Relaxed crystal structures

SrFeO2F (Ima2), relaxed in r2SCAN+U:
{"group": "Ima2", "cell": {"a": 5.643, "b": 5.799, "c": 7.634}, "sites": [["Sr", "4b", 0.25, 0.7426, 0.25], ["Fe", "4b", 0.25, 0.2868, -0.0034], ["F", "4a", 0, 0, 0.0347], ["O", "4a", 0, 0.5, 0.9672], ["O", "4b", 0.25, 0.3109, 0.2526]]}

KFeO2 (Pna21), relaxed in PBE+U:
{"group": "Pna2_1", "cell": {"a": 5.873, "b": 7.899, "c": 5.774}, "sites": [["K", "4a", 0.4378, 0.1225, 0.49], ["Fe", "4a", 0.0523, 0.1262, 0.0072], ["O", "4a", 0.0176, 0.0613, 0.3194], ["O", "4a", 0.3598, 0.1861, 0.9533]]}

NaFeO2 (Pna21), relaxed in PBE+U:
{"group": "Pna2_1", "cell": {"a": 5.766, "b": 7.147, "c": 5.469}, "sites": [["Na", "4a", 0.4204, 0.1223, 0.49], ["Fe", "4a", 0.0682, 0.1269, 0.0018], ["O", "4a", 0.0441, 0.0885, 0.3422], ["O", "4a", 0.3847, 0.1618, 0.9204]]}
